Relaxed structures from a DFT study of these cases:
- bis(cyclopentadienyl)dihydridomolybdenum adsorbed on bare TiN(100)
- the reaction MoCp2H2 → MoH2(C5H5)* + C5H5* (MoCp2H2 = bis(cyclopentadienyl)dihydridomolybdenum) on bare TiN(100)
- the reaction MoCp2H2 → C10H11Mo* + H* (by C-H scission, with the H going to the surface's N; MoCp2H2 = bis(cyclopentadienyl)dihydridomolybdenum) on bare TiN(100)

They can include metastable forms and reference structures, such as a clean host or a free molecule. Learned potentials proposed many of the starting structures, and made any amorphous part.

A slab (C10H12MoN52Ti52), relaxed in r2SCAN+rVV10 with the first 52 atoms held:
127
Lattice="10.77 0 0 0 10.77 0 0 0 27.5" pbc="T T F"
N 0 0 6
Ti 2.071 0.414 6
N 4.142 0.828 6
Ti 6.214 1.243 6
N 8.285 1.657 6
Ti 10.356 2.071 6
N 1.657 2.485 6
Ti 3.728 2.9 6
N 5.799 3.314 6
Ti 7.87 3.728 6
N 9.942 4.142 6
Ti 1.243 4.557 6
N 3.314 4.971 6
Ti 5.385 5.385 6
N 7.456 5.799 6
Ti 9.527 6.214 6
N 0.828 6.628 6
Ti 2.9 7.042 6
N 4.971 7.456 6
Ti 7.042 7.87 6
N 9.113 8.285 6
Ti 0.414 8.699 6
N 2.485 9.113 6
Ti 4.557 9.527 6
N 6.628 9.942 6
Ti 8.699 10.356 6
Ti 0 0 8.112
N 2.071 0.414 8.112
Ti 4.142 0.828 8.112
N 6.214 1.243 8.112
Ti 8.285 1.657 8.112
N 10.356 2.071 8.112
Ti 1.657 2.485 8.112
N 3.728 2.9 8.112
Ti 5.799 3.314 8.112
N 7.87 3.728 8.112
Ti 9.942 4.142 8.112
N 1.243 4.557 8.112
Ti 3.314 4.971 8.112
N 5.385 5.385 8.112
Ti 7.456 5.799 8.112
N 9.527 6.214 8.112
Ti 0.828 6.628 8.112
N 2.9 7.042 8.112
Ti 4.971 7.456 8.112
N 7.042 7.87 8.112
Ti 9.113 8.285 8.112
N 0.414 8.699 8.112
Ti 2.485 9.113 8.112
N 4.557 9.527 8.112
Ti 6.628 9.942 8.112
N 8.699 10.356 8.112
Ti 2.063 0.399 10.239
N 4.143 0.828 10.24
Ti 6.219 1.24 10.228
N 8.286 1.656 10.242
Ti 10.356 2.057 10.226
N 1.657 2.484 10.241
Ti 3.732 2.899 10.222
N 5.801 3.315 10.24
Ti 7.868 3.738 10.228
N 9.94 4.143 10.239
Ti 1.238 4.569 10.224
N 3.312 4.974 10.243
Ti 5.389 5.387 10.231
N 7.46 5.802 10.246
Ti 9.532 6.235 10.229
Ti 2.883 7.051 10.236
N 4.97 7.456 10.241
Ti 7.056 7.872 10.193
Ti 4.557 9.526 10.232
N 6.632 9.942 10.246
Ti 8.714 10.338 10.229
N 0.827 6.631 10.261
N 9.116 8.286 10.259
Ti 0.402 8.695 10.258
N 2.48 9.111 10.256
N 0.002 10.766 10.263
Ti 4.154 0.842 12.231
Ti 8.274 1.661 12.233
Ti 1.66 2.495 12.233
Ti 5.808 3.322 12.238
Ti 9.934 4.124 12.23
Ti 3.321 4.973 12.235
Ti 4.983 7.447 12.238
N 7.037 7.869 12.24
Ti 10.752 0.04 12.337
Ti 7.453 5.823 12.276
N 9.523 6.196 12.305
Ti 0.821 6.581 12.336
N 0.405 8.696 12.324
Ti 2.533 9.118 12.288
Ti 6.628 9.918 12.271
N 8.686 10.369 12.309
N 2.086 0.43 12.37
N 6.218 1.248 12.396
N 10.353 2.074 12.402
N 3.732 2.9 12.389
N 7.871 3.732 12.396
N 1.244 4.55 12.401
N 5.382 5.383 12.385
N 2.916 7.033 12.372
Ti 9.084 8.282 12.417
N 4.56 9.529 12.382
H 0.351 6.912 14.234
H 10.435 10.314 14.235
Mo 0.385 8.689 14.477
H 3.482 9.386 14.494
C 8.747 8.196 14.731
C 8.114 6.891 14.892
C 7.663 9.152 14.915
H 8.664 5.961 14.952
H 7.813 10.221 14.992
C 6.754 7.065 15.102
C 6.475 8.465 15.118
C 2.6 9.177 15.089
H 6.032 6.275 15.271
H 5.511 8.913 15.318
H 1.745 0.43 15.433
H 2.684 6.971 15.352
H 9.601 8.36 15.49
C 2.221 7.91 15.61
C 1.727 10.145 15.655
C 1.131 8.089 16.516
C 0.823 9.493 16.543
H 0.666 7.32 17.112
H 0.08 9.974 17.159

A slab (C10H12MoN52Ti52), relaxed in r2SCAN+rVV10 with the first 52 atoms held:
127
Lattice="10.77 0 0 0 10.77 0 0 0 27.5" pbc="T T F"
N 0 0 6
Ti 2.071 0.414 6
N 4.142 0.828 6
Ti 6.214 1.243 6
N 8.285 1.657 6
Ti 10.356 2.071 6
N 1.657 2.485 6
Ti 3.728 2.9 6
N 5.799 3.314 6
Ti 7.87 3.728 6
N 9.942 4.142 6
Ti 1.243 4.557 6
N 3.314 4.971 6
Ti 5.385 5.385 6
N 7.456 5.799 6
Ti 9.527 6.214 6
N 0.828 6.628 6
Ti 2.9 7.042 6
N 4.971 7.456 6
Ti 7.042 7.87 6
N 9.113 8.285 6
Ti 0.414 8.699 6
N 2.485 9.113 6
Ti 4.557 9.527 6
N 6.628 9.942 6
Ti 8.699 10.356 6
Ti 0 0 8.112
N 2.071 0.414 8.112
Ti 4.142 0.828 8.112
N 6.214 1.243 8.112
Ti 8.285 1.657 8.112
N 10.356 2.071 8.112
Ti 1.657 2.485 8.112
N 3.728 2.9 8.112
Ti 5.799 3.314 8.112
N 7.87 3.728 8.112
Ti 9.942 4.142 8.112
N 1.243 4.557 8.112
Ti 3.314 4.971 8.112
N 5.385 5.385 8.112
Ti 7.456 5.799 8.112
N 9.527 6.214 8.112
Ti 0.828 6.628 8.112
N 2.9 7.042 8.112
Ti 4.971 7.456 8.112
N 7.042 7.87 8.112
Ti 9.113 8.285 8.112
N 0.414 8.699 8.112
Ti 2.485 9.113 8.112
N 4.557 9.527 8.112
Ti 6.628 9.942 8.112
N 8.699 10.356 8.112
N 0 0 10.239
Ti 2.073 0.411 10.218
N 4.144 0.828 10.235
Ti 6.215 1.245 10.22
N 8.284 1.659 10.24
Ti 10.352 2.083 10.221
N 1.655 2.487 10.239
Ti 3.727 2.896 10.221
N 5.803 3.315 10.237
Ti 7.882 3.753 10.238
Ti 1.222 4.566 10.227
N 3.312 4.97 10.238
Ti 5.396 5.387 10.214
Ti 2.896 7.043 10.217
N 4.975 7.457 10.24
Ti 7.063 7.852 10.239
Ti 0.403 8.684 10.23
N 2.485 9.113 10.235
Ti 4.562 9.529 10.222
N 6.632 9.938 10.241
Ti 8.701 10.345 10.221
N 9.941 4.145 10.266
N 7.459 5.8 10.26
Ti 9.525 6.209 10.273
N 0.823 6.627 10.274
N 9.116 8.281 10.261
Ti 0.006 0.015 12.231
Ti 4.145 0.826 12.232
Ti 8.277 1.645 12.234
Ti 1.671 2.478 12.23
Ti 5.792 3.302 12.225
Ti 3.311 4.966 12.223
Ti 4.968 7.462 12.231
Ti 2.491 9.125 12.224
Ti 6.621 9.941 12.235
N 7.847 3.704 12.341
Ti 9.958 4.092 12.35
N 1.273 4.539 12.347
N 5.366 5.381 12.335
N 9.522 6.208 12.306
Ti 0.848 6.642 12.344
Ti 9.111 8.34 12.333
N 2.076 0.415 12.386
N 6.211 1.242 12.384
N 10.359 2.066 12.399
N 3.729 2.898 12.386
Ti 7.449 5.8 12.365
N 2.903 7.044 12.379
N 7.022 7.881 12.351
N 0.435 8.726 12.351
N 4.559 9.53 12.388
N 8.698 10.361 12.398
H 6.643 5.515 14.131
H 9.491 4.431 14.213
H 9.023 7.865 14.208
Mo 9.661 6.194 14.416
H 1.793 7.321 14.678
C 7.384 5.865 14.896
H 1.375 4.682 15.057
H 6.671 8.006 15.104
C 0.961 6.874 15.206
C 0.769 5.481 15.455
C 6.786 7.039 15.574
H 7.621 3.782 15.751
C 7.308 4.803 15.927
C 10.743 7.574 15.957
H 10.598 8.643 15.955
C 10.44 5.339 16.368
C 9.959 6.64 16.675
H 10.055 4.415 16.766
C 6.463 6.708 16.853
C 6.786 5.315 17.073
H 9.101 6.87 17.286
H 6.049 7.375 17.6
H 6.637 4.781 18.003

A slab (C10H12MoN52Ti52), relaxed in r2SCAN+rVV10 with the first 52 atoms held:
127
Lattice="10.77 0 0 0 10.77 0 0 0 27.5" pbc="T T F"
N 0 0 6
Ti 2.071 0.414 6
N 4.142 0.828 6
Ti 6.214 1.243 6
N 8.285 1.657 6
Ti 10.356 2.071 6
N 1.657 2.485 6
Ti 3.728 2.9 6
N 5.799 3.314 6
Ti 7.87 3.728 6
N 9.942 4.142 6
Ti 1.243 4.557 6
N 3.314 4.971 6
Ti 5.385 5.385 6
N 7.456 5.799 6
Ti 9.527 6.214 6
N 0.828 6.628 6
Ti 2.9 7.042 6
N 4.971 7.456 6
Ti 7.042 7.87 6
N 9.113 8.285 6
Ti 0.414 8.699 6
N 2.485 9.113 6
Ti 4.557 9.527 6
N 6.628 9.942 6
Ti 8.699 10.356 6
Ti 0 0 8.112
N 2.071 0.414 8.112
Ti 4.142 0.828 8.112
N 6.214 1.243 8.112
Ti 8.285 1.657 8.112
N 10.356 2.071 8.112
Ti 1.657 2.485 8.112
N 3.728 2.9 8.112
Ti 5.799 3.314 8.112
N 7.87 3.728 8.112
Ti 9.942 4.142 8.112
N 1.243 4.557 8.112
Ti 3.314 4.971 8.112
N 5.385 5.385 8.112
Ti 7.456 5.799 8.112
N 9.527 6.214 8.112
Ti 0.828 6.628 8.112
N 2.9 7.042 8.112
Ti 4.971 7.456 8.112
N 7.042 7.87 8.112
Ti 9.113 8.285 8.112
N 0.414 8.699 8.112
Ti 2.485 9.113 8.112
N 4.557 9.527 8.112
Ti 6.628 9.942 8.112
N 8.699 10.356 8.112
Ti 2.061 0.397 10.216
N 4.14 0.83 10.238
Ti 6.214 1.241 10.217
N 8.282 1.654 10.234
Ti 10.352 2.061 10.207
N 1.658 2.485 10.226
Ti 3.731 2.918 10.223
N 5.797 3.317 10.237
Ti 7.859 3.737 10.216
N 9.941 4.145 10.234
Ti 1.258 4.573 10.214
N 3.315 4.976 10.247
Ti 5.367 5.391 10.231
N 7.454 5.804 10.244
Ti 9.536 6.238 10.237
Ti 2.891 7.044 10.233
Ti 7.055 7.871 10.235
Ti 4.544 9.516 10.229
N 6.628 9.939 10.242
Ti 8.718 10.338 10.233
N 0.831 6.631 10.265
N 4.972 7.457 10.252
N 9.12 8.285 10.275
Ti 0.415 8.697 10.278
N 2.481 9.111 10.255
N 0.001 10.76 10.274
Ti 4.148 0.842 12.225
Ti 8.27 1.659 12.219
Ti 1.664 2.5 12.204
Ti 5.796 3.319 12.231
Ti 9.923 4.137 12.212
Ti 7.457 5.798 12.239
Ti 6.607 9.94 12.233
N 2.085 0.457 12.316
N 1.226 4.524 12.308
Ti 3.319 4.982 12.344
Ti 0.869 6.549 12.308
N 2.906 7.045 12.309
Ti 4.963 7.446 12.268
Ti 2.53 9.144 12.316
N 8.666 10.382 12.343
Ti 10.766 0.03 12.373
N 6.212 1.248 12.383
N 10.349 2.081 12.36
N 3.731 2.892 12.374
N 7.866 3.728 12.386
N 5.395 5.381 12.37
N 9.53 6.183 12.365
N 7.043 7.869 12.411
Ti 9.088 8.279 12.36
N 0.432 8.682 12.367
N 4.559 9.538 12.406
H 2.076 9.338 14.175
H 9.659 8.036 14.269
Mo 0.328 9.084 14.456
H 10.644 1.349 14.624
H 3.487 4.104 14.786
H 0.926 4.836 14.842
C 3.131 5.129 14.795
C 1.771 5.507 14.895
H 8.575 10.449 15.098
C 10.685 0.422 15.18
C 3.91 6.269 15.186
H 4.991 6.29 15.259
C 1.707 6.861 15.286
C 3.052 7.309 15.49
C 9.574 10.343 15.491
H 0.797 7.273 15.73
H 3.345 8.303 15.791
H 2.025 0.358 15.906
C 1.024 10.724 15.946
C 10.017 9.356 16.436
C 0.618 9.61 16.713
H 9.411 8.583 16.881
H 1.257 9.023 17.356

A slab (C10H12MoN52Ti52), relaxed in r2SCAN+rVV10 with the first 52 atoms held:
127
Lattice="10.77 0 0 0 10.77 0 0 0 27.5" pbc="T T F"
N 0 0 6
Ti 2.071 0.414 6
N 4.142 0.828 6
Ti 6.214 1.243 6
N 8.285 1.657 6
Ti 10.356 2.071 6
N 1.657 2.485 6
Ti 3.728 2.9 6
N 5.799 3.314 6
Ti 7.87 3.728 6
N 9.942 4.142 6
Ti 1.243 4.557 6
N 3.314 4.971 6
Ti 5.385 5.385 6
N 7.456 5.799 6
Ti 9.527 6.214 6
N 0.828 6.628 6
Ti 2.9 7.042 6
N 4.971 7.456 6
Ti 7.042 7.87 6
N 9.113 8.285 6
Ti 0.414 8.699 6
N 2.485 9.113 6
Ti 4.557 9.527 6
N 6.628 9.942 6
Ti 8.699 10.356 6
Ti 0 0 8.112
N 2.071 0.414 8.112
Ti 4.142 0.828 8.112
N 6.214 1.243 8.112
Ti 8.285 1.657 8.112
N 10.356 2.071 8.112
Ti 1.657 2.485 8.112
N 3.728 2.9 8.112
Ti 5.799 3.314 8.112
N 7.87 3.728 8.112
Ti 9.942 4.142 8.112
N 1.243 4.557 8.112
Ti 3.314 4.971 8.112
N 5.385 5.385 8.112
Ti 7.456 5.799 8.112
N 9.527 6.214 8.112
Ti 0.828 6.628 8.112
N 2.9 7.042 8.112
Ti 4.971 7.456 8.112
N 7.042 7.87 8.112
Ti 9.113 8.285 8.112
N 0.414 8.699 8.112
Ti 2.485 9.113 8.112
N 4.557 9.527 8.112
Ti 6.628 9.942 8.112
N 8.699 10.356 8.112
N 0 -0.001 10.242
Ti 2.073 0.416 10.228
N 4.143 0.831 10.245
Ti 6.21 1.252 10.231
N 8.284 1.656 10.236
Ti 10.356 2.07 10.226
N 1.659 2.486 10.242
Ti 3.737 2.901 10.238
Ti 7.861 3.733 10.229
N 9.94 4.141 10.235
Ti 1.243 4.557 10.223
N 3.315 4.971 10.234
Ti 5.392 5.378 10.228
Ti 9.52 6.212 10.238
N 0.826 6.627 10.242
Ti 2.899 7.043 10.227
N 4.971 7.457 10.236
Ti 7.044 7.862 10.23
N 9.112 8.282 10.244
Ti 0.412 8.697 10.228
N 2.485 9.114 10.242
Ti 4.558 9.532 10.224
N 6.627 9.942 10.241
Ti 8.697 10.35 10.225
N 5.8 3.314 10.253
N 7.455 5.799 10.253
Ti 4.146 0.83 12.242
Ti 8.283 1.648 12.223
Ti 1.653 2.485 12.237
Ti 9.943 4.14 12.224
Ti 3.312 4.973 12.224
Ti 0.83 6.627 12.238
Ti 4.972 7.464 12.224
Ti 9.109 8.282 12.242
Ti 2.485 9.114 12.237
Ti 6.627 9.941 12.236
Ti -0.001 10.768 12.237
Ti 5.817 3.32 12.291
N 7.886 3.724 12.348
N 5.369 5.391 12.348
Ti 7.439 5.793 12.282
N 2.07 0.414 12.395
N 6.219 1.237 12.392
N 10.355 2.07 12.397
N 3.725 2.901 12.402
N 1.243 4.556 12.391
N 9.529 6.21 12.406
N 2.9 7.043 12.398
N 7.036 7.874 12.394
N 0.414 8.699 12.395
N 4.556 9.53 12.393
N 8.699 10.352 12.393
H 6.294 3.441 14.637
H 8.671 2.64 14.747
H 3.87 3.773 14.706
H 6.838 5.579 14.696
H 9.262 5.251 14.77
H 4.475 6.383 14.79
C 8.541 3.302 15.588
C 4.26 4.313 15.559
C 8.858 4.68 15.596
C 4.587 5.688 15.607
Mo 6.558 4.482 15.982
C 4.577 3.729 16.817
C 8.003 2.944 16.851
C 8.52 5.213 16.871
C 5.112 5.993 16.89
H 4.404 2.703 17.099
H 7.704 1.954 17.154
H 8.683 6.228 17.194
H 5.414 6.968 17.235
C 5.094 4.776 17.647
C 8.001 4.131 17.653
H 7.699 4.191 18.686
H 5.382 4.674 18.68

A slab (C10H12MoN52Ti52), relaxed in r2SCAN+rVV10 with the first 52 atoms held:
127
Lattice="10.77 0 0 0 10.77 0 0 0 27.5" pbc="T T F"
N 0 0 6
Ti 2.071 0.414 6
N 4.142 0.828 6
Ti 6.214 1.243 6
N 8.285 1.657 6
Ti 10.356 2.071 6
N 1.657 2.485 6
Ti 3.728 2.9 6
N 5.799 3.314 6
Ti 7.87 3.728 6
N 9.942 4.142 6
Ti 1.243 4.557 6
N 3.314 4.971 6
Ti 5.385 5.385 6
N 7.456 5.799 6
Ti 9.527 6.214 6
N 0.828 6.628 6
Ti 2.9 7.042 6
N 4.971 7.456 6
Ti 7.042 7.87 6
N 9.113 8.285 6
Ti 0.414 8.699 6
N 2.485 9.113 6
Ti 4.557 9.527 6
N 6.628 9.942 6
Ti 8.699 10.356 6
Ti 0 0 8.112
N 2.071 0.414 8.112
Ti 4.142 0.828 8.112
N 6.214 1.243 8.112
Ti 8.285 1.657 8.112
N 10.356 2.071 8.112
Ti 1.657 2.485 8.112
N 3.728 2.9 8.112
Ti 5.799 3.314 8.112
N 7.87 3.728 8.112
Ti 9.942 4.142 8.112
N 1.243 4.557 8.112
Ti 3.314 4.971 8.112
N 5.385 5.385 8.112
Ti 7.456 5.799 8.112
N 9.527 6.214 8.112
Ti 0.828 6.628 8.112
N 2.9 7.042 8.112
Ti 4.971 7.456 8.112
N 7.042 7.87 8.112
Ti 9.113 8.285 8.112
N 0.414 8.699 8.112
Ti 2.485 9.113 8.112
N 4.557 9.527 8.112
Ti 6.628 9.942 8.112
N 8.699 10.356 8.112
Ti 2.07 0.414 10.227
N 4.142 0.829 10.241
Ti 6.214 1.245 10.228
N 8.285 1.656 10.241
Ti 10.355 2.066 10.224
N 1.656 2.485 10.242
Ti 3.729 2.9 10.227
N 5.8 3.316 10.242
Ti 7.869 3.734 10.226
N 9.941 4.143 10.238
Ti 1.243 4.555 10.226
N 3.315 4.971 10.241
Ti 5.388 5.386 10.23
Ti 9.524 6.225 10.233
N 0.827 6.627 10.234
Ti 2.897 7.042 10.224
N 4.972 7.456 10.238
Ti 7.055 7.871 10.233
Ti 0.401 8.696 10.237
N 2.483 9.113 10.24
Ti 4.559 9.529 10.223
N 6.628 9.942 10.233
Ti 8.7 10.343 10.237
N -0.001 10.767 10.246
N 7.457 5.801 10.25
N 9.113 8.285 10.257
Ti -0.001 -0.001 12.243
Ti 4.142 0.83 12.237
Ti 8.285 1.66 12.234
Ti 1.656 2.485 12.237
Ti 5.801 3.317 12.24
Ti 9.94 4.137 12.226
Ti 3.315 4.97 12.236
Ti 0.831 6.622 12.225
Ti 4.966 7.455 12.227
Ti 2.49 9.116 12.232
Ti 6.622 9.942 12.224
Ti 7.461 5.804 12.258
Ti 9.107 8.279 12.316
N 2.072 0.414 12.395
N 6.212 1.245 12.395
N 10.356 2.07 12.393
N 3.728 2.9 12.394
N 7.873 3.728 12.396
N 1.242 4.555 12.395
N 5.383 5.387 12.399
N 9.537 6.204 12.367
N 2.9 7.042 12.393
N 7.029 7.875 12.369
N 0.425 8.699 12.385
N 4.555 9.527 12.392
N 8.693 10.366 12.385
H 9.243 8.569 14.544
H 0.742 7.681 14.641
H 7.336 10.105 14.67
H 10.191 5.355 14.91
H 8.174 6.717 14.903
H 5.993 7.779 14.91
C 0.273 7.305 15.541
C 7.248 9.493 15.557
C 10.333 6.09 15.686
C 6.556 8.268 15.689
Mo 8.808 7.811 16.029
C 0.2 8.025 16.76
C 7.909 9.782 16.776
C 9.806 6.025 17.006
C 6.765 7.768 17.006
H 0.666 8.976 16.961
H 8.496 10.662 16.983
H 9.257 5.199 17.429
H 6.325 6.877 17.422
C 10.209 7.227 17.674
C 7.601 8.715 17.682
H 10.009 7.471 18.704
H 7.917 8.655 18.71

A slab (C10H12MoN52Ti52), relaxed in r2SCAN+rVV10 with the first 52 atoms held:
127
Lattice="10.77 0 0 0 10.77 0 0 0 27.5" pbc="T T F"
N 0 0 6
Ti 2.071 0.414 6
N 4.142 0.828 6
Ti 6.214 1.243 6
N 8.285 1.657 6
Ti 10.356 2.071 6
N 1.657 2.485 6
Ti 3.728 2.9 6
N 5.799 3.314 6
Ti 7.87 3.728 6
N 9.942 4.142 6
Ti 1.243 4.557 6
N 3.314 4.971 6
Ti 5.385 5.385 6
N 7.456 5.799 6
Ti 9.527 6.214 6
N 0.828 6.628 6
Ti 2.9 7.042 6
N 4.971 7.456 6
Ti 7.042 7.87 6
N 9.113 8.285 6
Ti 0.414 8.699 6
N 2.485 9.113 6
Ti 4.557 9.527 6
N 6.628 9.942 6
Ti 8.699 10.356 6
Ti 0 0 8.112
N 2.071 0.414 8.112
Ti 4.142 0.828 8.112
N 6.214 1.243 8.112
Ti 8.285 1.657 8.112
N 10.356 2.071 8.112
Ti 1.657 2.485 8.112
N 3.728 2.9 8.112
Ti 5.799 3.314 8.112
N 7.87 3.728 8.112
Ti 9.942 4.142 8.112
N 1.243 4.557 8.112
Ti 3.314 4.971 8.112
N 5.385 5.385 8.112
Ti 7.456 5.799 8.112
N 9.527 6.214 8.112
Ti 0.828 6.628 8.112
N 2.9 7.042 8.112
Ti 4.971 7.456 8.112
N 7.042 7.87 8.112
Ti 9.113 8.285 8.112
N 0.414 8.699 8.112
Ti 2.485 9.113 8.112
N 4.557 9.527 8.112
Ti 6.628 9.942 8.112
N 8.699 10.356 8.112
N 0 0 10.233
Ti 2.074 0.413 10.228
N 4.144 0.828 10.242
Ti 6.214 1.24 10.229
N 8.285 1.655 10.238
Ti 10.357 2.069 10.224
N 1.657 2.485 10.241
Ti 3.729 2.899 10.228
N 5.799 3.313 10.241
Ti 7.87 3.731 10.224
N 9.941 4.145 10.241
Ti 1.242 4.557 10.227
N 3.313 4.971 10.241
Ti 5.384 5.385 10.226
N 7.455 5.801 10.233
Ti 9.524 6.226 10.236
N 0.826 6.629 10.246
Ti 2.895 7.043 10.224
N 4.972 7.457 10.238
Ti 7.054 7.874 10.234
Ti 0.402 8.698 10.237
N 2.484 9.113 10.241
Ti 4.562 9.528 10.226
Ti 8.699 10.343 10.234
N 9.113 8.285 10.257
N 6.629 9.941 10.25
Ti 0.001 0.007 12.224
Ti 4.145 0.827 12.24
Ti 8.282 1.662 12.227
Ti 1.659 2.486 12.237
Ti 5.798 3.313 12.237
Ti 9.943 4.139 12.233
Ti 3.313 4.971 12.237
Ti 7.45 5.796 12.224
Ti 0.828 6.627 12.243
Ti 4.966 7.457 12.227
Ti 2.489 9.113 12.233
Ti 9.107 8.289 12.316
Ti 6.633 9.938 12.257
N 2.073 0.415 12.395
N 6.215 1.245 12.397
N 10.356 2.072 12.393
N 3.728 2.9 12.394
N 7.87 3.728 12.393
N 1.243 4.556 12.395
N 5.383 5.385 12.394
N 9.527 6.202 12.382
N 2.898 7.042 12.394
N 7.032 7.861 12.37
N 0.425 8.704 12.382
N 4.557 9.525 12.397
N 8.704 10.368 12.37
H 9.414 8.085 14.536
H 8.379 5.88 14.632
H 0.279 9.891 14.631
H 8.826 0.614 14.932
H 6.144 7.354 14.933
H 7.638 9.267 14.917
C 8.042 6.37 15.535
C 10.466 10.014 15.534
C 9.292 0.015 15.698
C 6.877 7.156 15.699
Mo 8.701 8.561 16.029
C 8.78 6.387 16.745
C 10.736 9.327 16.745
H 9.701 5.857 16.93
H 0.81 8.682 16.93
C 6.863 7.677 17.024
C 8.806 10.598 17.022
H 7.953 0.32 17.459
H 6.081 8.275 17.461
C 8.044 7.191 17.674
C 9.71 9.697 17.673
H 8.314 7.368 18.702
H 9.651 9.38 18.702

A slab (C10H12MoN52Ti52), relaxed in r2SCAN+rVV10 with the first 52 atoms held:
127
Lattice="10.77 0 0 0 10.77 0 0 0 27.5" pbc="T T F"
N 0 0 6
Ti 2.071 0.414 6
N 4.142 0.828 6
Ti 6.214 1.243 6
N 8.285 1.657 6
Ti 10.356 2.071 6
N 1.657 2.485 6
Ti 3.728 2.9 6
N 5.799 3.314 6
Ti 7.87 3.728 6
N 9.942 4.142 6
Ti 1.243 4.557 6
N 3.314 4.971 6
Ti 5.385 5.385 6
N 7.456 5.799 6
Ti 9.527 6.214 6
N 0.828 6.628 6
Ti 2.9 7.042 6
N 4.971 7.456 6
Ti 7.042 7.87 6
N 9.113 8.285 6
Ti 0.414 8.699 6
N 2.485 9.113 6
Ti 4.557 9.527 6
N 6.628 9.942 6
Ti 8.699 10.356 6
Ti 0 0 8.112
N 2.071 0.414 8.112
Ti 4.142 0.828 8.112
N 6.214 1.243 8.112
Ti 8.285 1.657 8.112
N 10.356 2.071 8.112
Ti 1.657 2.485 8.112
N 3.728 2.9 8.112
Ti 5.799 3.314 8.112
N 7.87 3.728 8.112
Ti 9.942 4.142 8.112
N 1.243 4.557 8.112
Ti 3.314 4.971 8.112
N 5.385 5.385 8.112
Ti 7.456 5.799 8.112
N 9.527 6.214 8.112
Ti 0.828 6.628 8.112
N 2.9 7.042 8.112
Ti 4.971 7.456 8.112
N 7.042 7.87 8.112
Ti 9.113 8.285 8.112
N 0.414 8.699 8.112
Ti 2.485 9.113 8.112
N 4.557 9.527 8.112
Ti 6.628 9.942 8.112
N 8.699 10.356 8.112
Ti 2.06 0.397 10.223
N 4.144 0.826 10.235
Ti 6.221 1.24 10.221
N 8.284 1.657 10.242
Ti 10.352 2.073 10.218
N 1.657 2.488 10.236
Ti 3.732 2.899 10.213
N 5.801 3.317 10.234
Ti 7.868 3.742 10.233
N 9.936 4.147 10.247
Ti 1.232 4.572 10.218
N 3.315 4.974 10.237
Ti 5.393 5.401 10.218
Ti 9.522 6.229 10.247
Ti 2.898 7.057 10.236
N 4.974 7.454 10.25
Ti 7.042 7.865 10.2
Ti 4.559 9.511 10.222
Ti 8.708 10.341 10.232
N 7.456 5.802 10.26
N 0.827 6.628 10.269
N 9.116 8.286 10.28
Ti 0.423 8.694 10.285
N 2.485 9.112 10.271
N 6.629 9.94 10.253
N 10.768 10.767 10.271
Ti 4.153 0.844 12.219
Ti 8.27 1.659 12.237
Ti 1.663 2.5 12.222
Ti 5.803 3.31 12.224
Ti 9.923 4.143 12.244
Ti 3.327 4.966 12.22
Ti 10.759 0.036 12.343
N 2.097 0.461 12.324
N 5.367 5.353 12.308
Ti 7.438 5.818 12.323
N 9.51 6.194 12.344
N 2.95 7.008 12.326
Ti 4.995 7.45 12.337
N 7.051 7.883 12.265
N 0.426 8.691 12.264
Ti 6.625 9.933 12.267
N 8.678 10.383 12.344
N 6.213 1.245 12.392
N 10.354 2.073 12.4
N 3.728 2.898 12.379
N 7.862 3.73 12.399
N 1.241 4.558 12.398
Ti 0.841 6.578 12.366
Ti 9.063 8.283 12.381
Ti 2.52 9.124 12.366
N 4.549 9.539 12.366
H 0.583 7.01 14.244
H 9.656 8.651 14.18
Mo 0.636 8.804 14.275
C 5.448 7.173 14.728
C 6.612 6.334 14.822
H 4.423 6.817 14.78
H 6.598 5.25 14.858
H 3.125 10.453 14.877
C 5.867 8.494 15.037
C 7.706 7.148 15.142
H 5.216 9.353 15.129
H 0.765 0.953 15.265
H 8.725 6.817 15.289
C 7.249 8.483 15.256
C 2.244 10.027 15.337
H 7.863 9.343 15.483
C 1.003 10.71 15.555
H 2.96 8.025 16.042
C 2.166 8.752 15.98
C 0.175 9.848 16.324
C 0.882 8.654 16.595
H 9.933 10.06 16.633
H 0.504 7.808 17.148
